Relaxed crystal structures

KCuAlF6 (P-421m), relaxed in r2SCAN:
{"group": "P-42_1m", "cell": {"a": 5.286, "c": 8.403}, "sites": [["Cu", "2a", 0, 0, 0], ["Al", "2b", 0, 0, 0.5], ["K", "2c", 0, 0.5, 0.2412], ["F", "4d", 0, 0, 0.2915], ["F", "4e", 0.2258, 0.7258, 0.994], ["F", "4e", 0.2503, 0.7503, 0.5]]}

Sr2CuF6 (I4/mmm), relaxed in r2SCAN:
{"group": "I4/mmm", "cell": {"a": 4.069, "c": 14.549}, "sites": [["Cu", "2a", 0, 0, 0], ["Sr", "4e", 0, 0, 0.3452], ["F", "4c", 0, 0.5, 0], ["F", "4d", 0, 0.5, 0.25], ["F", "4e", 0, 0, 0.1272]]}
